Relaxed surfaces of MnHgAs4O12 (P-31m)

Miller indices refer to the conventional cell with roughly a = 4.8 Å, c = 9.7 Å. A slab's termination, or an adsorbate's site, needn't be the most stable one. Unless it was free, the lattice is the bulk crystal's, which may come from another functional.

A (0001) slab with H2O added as an adsorbate (16 As, 2 H, 4 Hg, 4 Mn and 49 O atoms), relaxed in r2SCAN+U with the first 22 atoms held:
75
Lattice="4.8402 8.3834 0 -4.8402 8.3834 0 0 0 24.0266" pbc="T T F"
Hg 2.41 4.194 6.49
Hg 2.407 12.577 6.488
O 1.438 2.492 7.335
O -0.453 4.194 7.287
O -3.401 5.899 7.334
O 1.438 5.897 7.336
O 1.439 10.873 7.335
O -0.449 12.578 7.284
O -0.946 6.784 7.397
O 3.893 6.783 7.396
O -3.018 8.388 7.443
O 1.821 8.387 7.444
O -0.946 9.989 7.397
O 3.895 9.988 7.397
As -0.028 2.746 8.416
As -0.029 5.643 8.417
As -2.406 7.038 8.407
As 2.433 7.035 8.408
As -2.406 9.738 8.408
As 2.435 9.735 8.407
As -0.027 11.129 8.416
As -0.027 14.028 8.415
O 0.656 4.194 9.346
O 0.654 12.58 9.345
O 0.894 1.563 9.448
O -1.569 5.687 9.411
O 3.271 5.683 9.406
O 0.896 6.823 9.449
O 0.897 9.95 9.448
O -1.568 11.091 9.411
O 3.272 11.089 9.409
O 0.894 15.209 9.448
O -1.765 8.388 9.497
O 3.074 8.386 9.496
Mn 2.383 4.214 10.779
Mn -4.813 8.376 10.76
Mn 0.05 8.38 10.757
Mn 2.363 12.57 10.775
O -0.653 4.224 12.013
O -0.648 12.562 12.033
O -0.853 1.513 12.088
O 1.507 2.611 12.104
O -3.315 5.767 12.102
O 1.522 5.76 12.111
O -0.855 6.901 12.136
O -0.843 9.886 12.113
O 1.527 11.007 12.108
O -0.874 15.237 12.068
O -3.071 8.4 12.178
O 1.747 8.386 12.166
As -0.071 2.859 13.058
As -0.001 5.563 13.139
As -2.394 6.951 13.129
As 2.47 6.979 13.13
As -2.364 9.811 13.079
As 2.463 9.79 13.145
As 0.008 11.231 13.136
As -0.034 13.938 13.102
O -1.491 2.622 14.1
O 0.585 4.158 14.077
O -1.482 5.801 14.148
O -1.499 10.965 14.13
O 0.585 12.599 14.097
O -1.478 14.175 14.125
O 0.914 15.158 14.143
O 0.928 1.62 14.246
O 0.992 6.679 14.225
O -1.937 8.392 14.228
O 2.996 8.386 14.17
O 0.979 10.084 14.221
H 1.22 2.205 14.968
Hg 0.043 8.375 15.093
Hg 0.139 16.118 15.769
H 3.85 9.363 17.124
O 4.364 8.602 17.427

A (0001) slab with H2O added as an adsorbate (16 As, 2 H, 4 Hg, 4 Mn and 49 O atoms), relaxed in r2SCAN+U with the first 22 atoms held:
75
Lattice="4.8402 8.3834 0 -4.8402 8.3834 0 0 0 24.0266" pbc="T T F"
Hg 2.41 4.194 6.49
Hg 2.407 12.577 6.488
O 1.438 2.492 7.335
O -0.453 4.194 7.287
O -3.401 5.899 7.334
O 1.438 5.897 7.336
O 1.439 10.873 7.335
O -0.449 12.578 7.284
O -0.946 6.784 7.397
O 3.893 6.783 7.396
O -3.018 8.388 7.443
O 1.821 8.387 7.444
O -0.946 9.989 7.397
O 3.895 9.988 7.397
As -0.028 2.746 8.416
As -0.029 5.643 8.417
As -2.406 7.038 8.407
As 2.433 7.035 8.408
As -2.406 9.738 8.408
As 2.435 9.735 8.407
As -0.027 11.129 8.416
As -0.027 14.028 8.415
O 0.652 4.195 9.347
O 0.654 12.58 9.346
O 0.893 1.561 9.445
O -1.569 5.688 9.414
O 3.273 5.685 9.408
O 0.895 6.824 9.449
O 0.896 9.949 9.449
O -1.566 11.088 9.41
O 3.271 11.09 9.407
O 0.895 15.209 9.449
O -1.765 8.388 9.496
O 3.077 8.386 9.496
Mn 2.387 4.209 10.77
Mn -4.805 8.383 10.763
Mn 0.025 8.385 10.757
Mn 2.38 12.574 10.778
O -3.308 11.033 12.046
O -0.653 12.571 12.044
O -0.884 1.537 12.08
O -0.667 4.199 12.055
O 1.517 5.75 12.104
O -3.321 5.758 12.124
O -0.853 6.891 12.143
O -0.85 9.875 12.139
O 1.524 11.025 12.11
O -0.864 15.254 12.099
O -3.053 8.378 12.16
O 1.741 8.383 12.159
As 0.002 2.828 13.094
As -0.015 5.541 13.146
As -2.393 6.954 13.126
As 2.45 6.956 13.115
As -2.415 9.84 13.104
As 2.446 9.806 13.101
As -0.019 11.227 13.143
As -0.036 13.929 13.128
O 0.936 1.641 14.107
O -1.472 2.581 14.146
O 0.588 4.172 14.101
O -1.493 10.973 14.142
O 0.582 12.587 14.109
O -1.485 14.185 14.138
O -1.483 5.809 14.161
O 0.989 6.68 14.219
O 2.945 8.389 14.167
O 0.993 10.092 14.217
O 0.945 15.108 14.21
O -1.987 8.393 14.255
Hg 0.003 8.388 15.011
Hg -4.741 8.234 15.336
H -1.116 2.04 15.587
O -0.734 1.573 16.42
H 0.008 2.142 16.664

A (0001) slab with NH3 added as an adsorbate (16 As, 3 H, 4 Hg, 4 Mn, 1 N and 48 O atoms), relaxed in r2SCAN+U with the first 22 atoms held:
76
Lattice="4.8402 8.3834 0 -4.8402 8.3834 0 0 0 24.0266" pbc="T T F"
Hg 2.41 4.194 6.49
Hg 2.407 12.577 6.488
O 1.438 2.492 7.335
O -0.453 4.194 7.287
O -3.401 5.899 7.334
O 1.438 5.897 7.336
O 1.439 10.873 7.335
O -0.449 12.578 7.284
O -0.946 6.784 7.397
O 3.893 6.783 7.396
O -3.018 8.388 7.443
O 1.821 8.387 7.444
O -0.946 9.989 7.397
O 3.895 9.988 7.397
As -0.028 2.746 8.416
As -0.029 5.643 8.417
As -2.406 7.038 8.407
As 2.433 7.035 8.408
As -2.406 9.738 8.408
As 2.435 9.735 8.407
As -0.027 11.129 8.416
As -0.027 14.028 8.415
O 0.651 4.195 9.348
O 0.654 12.58 9.347
O 0.892 1.558 9.445
O -1.568 5.689 9.415
O 3.273 5.684 9.406
O 0.895 6.825 9.449
O -1.565 11.088 9.41
O 3.271 11.09 9.409
O 0.896 15.208 9.449
O -1.765 8.387 9.494
O 3.081 8.386 9.494
O 0.897 9.951 9.451
Mn 2.408 4.22 10.769
Mn -4.799 8.377 10.771
Mn 0.012 8.376 10.752
Mn 2.381 12.574 10.779
O -3.284 11.035 12.019
O -0.894 1.57 12.105
O -0.672 4.183 12.08
O -3.312 5.747 12.128
O 1.516 5.743 12.104
O -0.853 6.877 12.147
O -3.029 8.373 12.139
O 1.741 8.369 12.122
O -0.833 9.872 12.142
O 1.551 11.026 12.143
O -0.632 12.563 12.051
O -0.864 15.232 12.076
As 0.064 2.829 13.075
As -2.399 6.949 13.132
As 2.464 6.947 13.108
As -2.403 9.827 13.1
As 2.429 9.752 13.086
As -0.024 13.932 13.137
As -0.012 5.546 13.155
As -0.013 11.227 13.156
O 0.933 1.621 14.069
O 0.609 4.171 14.099
O 2.978 8.381 14.124
O -1.489 10.965 14.143
O 0.588 12.586 14.125
O -1.483 14.173 14.13
O -1.471 2.591 14.199
O -1.48 5.809 14.172
O 0.997 6.686 14.213
O -1.981 8.39 14.248
O 1.001 10.067 14.219
O 0.927 15.144 14.185
Hg -0.006 8.373 15.042
H -1.234 2.207 15.119
Hg -4.659 8.155 15.536
N -0.603 1.377 16.537
H 0.18 1.921 16.892
H 3.697 9.477 17.347

A (0001) slab with NH3 added as an adsorbate (16 As, 3 H, 4 Hg, 4 Mn, 1 N and 48 O atoms), relaxed in r2SCAN+U with the first 22 atoms held:
76
Lattice="4.8402 8.3834 0 -4.8402 8.3834 0 0 0 24.0266" pbc="T T F"
Hg 2.41 4.194 6.49
Hg 2.407 12.577 6.488
O 1.438 2.492 7.335
O -0.453 4.194 7.287
O -3.401 5.899 7.334
O 1.438 5.897 7.336
O 1.439 10.873 7.335
O -0.449 12.578 7.284
O -0.946 6.784 7.397
O 3.893 6.783 7.396
O -3.018 8.388 7.443
O 1.821 8.387 7.444
O -0.946 9.989 7.397
O 3.895 9.988 7.397
As -0.028 2.746 8.416
As -0.029 5.643 8.417
As -2.406 7.038 8.407
As 2.433 7.035 8.408
As -2.406 9.738 8.408
As 2.435 9.735 8.407
As -0.027 11.129 8.416
As -0.027 14.028 8.415
O 0.652 4.195 9.346
O 0.654 12.58 9.346
O 0.893 1.56 9.444
O -1.569 5.688 9.414
O 3.272 5.685 9.408
O 0.895 6.824 9.45
O 0.897 9.949 9.449
O -1.565 11.088 9.411
O 3.271 11.091 9.407
O 0.895 15.209 9.449
O -1.764 8.388 9.495
O 3.075 8.386 9.496
Mn 2.386 4.212 10.77
Mn -4.805 8.383 10.763
Mn 0.029 8.386 10.756
Mn 2.383 12.567 10.779
O -0.658 4.203 12.049
O -3.303 11.035 12.043
O -0.652 12.564 12.047
O -0.881 1.535 12.066
O -3.319 5.753 12.124
O 1.522 5.754 12.11
O -0.846 6.894 12.149
O 1.52 11.018 12.113
O -0.864 15.246 12.095
O -3.048 8.375 12.155
O 1.74 8.383 12.171
O -0.847 9.866 12.151
As 0 2.824 13.091
As -0.008 5.538 13.146
As -2.393 6.951 13.121
As 2.458 6.961 13.122
As -2.421 9.842 13.104
As 2.461 9.806 13.108
As -0.014 11.222 13.147
As -0.038 13.924 13.123
O 0.929 1.633 14.099
O -1.469 2.59 14.13
O 0.591 4.169 14.101
O -1.49 10.967 14.148
O 0.582 12.587 14.112
O -1.481 14.181 14.141
O -1.481 5.809 14.161
O 0.999 6.671 14.232
O 2.971 8.388 14.167
O 1.007 10.099 14.235
O 0.94 15.11 14.2
O -2.002 8.389 14.261
Hg -0.004 8.387 14.957
Hg -4.683 8.185 15.398
H -1.021 2 15.759
N -0.524 1.484 16.523
H 0.266 2.058 16.798
H 3.706 9.713 17.314

A (0001) slab (16 As, 4 Hg, 4 Mn and 48 O atoms), relaxed in r2SCAN+U with the first 22 atoms held:
72
Lattice="4.8402 8.3834 0 -4.8402 8.3834 0 0 0 24.0266" pbc="T T F"
Hg 2.41 4.194 6.49
Hg 2.407 12.577 6.488
O 1.438 2.492 7.335
O -0.453 4.194 7.287
O -3.401 5.899 7.334
O 1.438 5.897 7.336
O 1.439 10.873 7.335
O -0.449 12.578 7.284
O -0.946 6.784 7.397
O 3.893 6.783 7.396
O -3.018 8.388 7.443
O 1.821 8.387 7.444
O -0.946 9.989 7.397
O 3.895 9.988 7.397
As -0.028 2.746 8.416
As -0.029 5.643 8.417
As -2.406 7.038 8.407
As 2.433 7.035 8.408
As -2.406 9.738 8.408
As 2.435 9.735 8.407
As -0.027 11.129 8.416
As -0.027 14.028 8.415
O 0.654 4.195 9.346
O 0.655 12.579 9.344
O 0.895 1.564 9.447
O -1.569 5.687 9.411
O 3.272 5.686 9.409
O 0.894 6.826 9.448
O 0.895 9.947 9.447
O -1.567 11.088 9.41
O 3.273 11.086 9.411
O 0.894 15.211 9.447
O -1.767 8.388 9.498
O 3.074 8.386 9.498
Mn 2.381 4.193 10.775
Mn -4.804 8.386 10.757
Mn 0.035 8.386 10.758
Mn 2.382 12.577 10.774
O -0.656 4.192 12.033
O -0.656 12.575 12.034
O -0.855 1.491 12.122
O -3.317 5.752 12.084
O 1.524 5.752 12.084
O -0.855 6.893 12.122
O -0.856 9.874 12.122
O -3.318 11.014 12.085
O 1.523 11.015 12.084
O -0.854 15.276 12.123
O -3.079 8.383 12.19
O 1.763 8.384 12.188
As -0.016 2.842 13.124
As -0.015 5.542 13.124
As -2.395 6.934 13.117
As 2.445 6.935 13.115
As -2.396 9.833 13.117
As 2.444 9.834 13.116
As -0.017 11.225 13.123
As -0.015 13.925 13.124
O -1.477 2.591 14.134
O 0.597 4.191 14.087
O -1.475 5.795 14.136
O -1.477 10.973 14.135
O 0.596 12.574 14.087
O -1.475 14.18 14.136
O 0.98 1.707 14.198
O 0.979 6.679 14.197
O -1.973 8.385 14.248
O 2.867 8.385 14.247
O 0.979 10.089 14.196
O 0.98 15.06 14.199
Hg -4.831 8.384 15.029
Hg 0.01 8.384 15.033
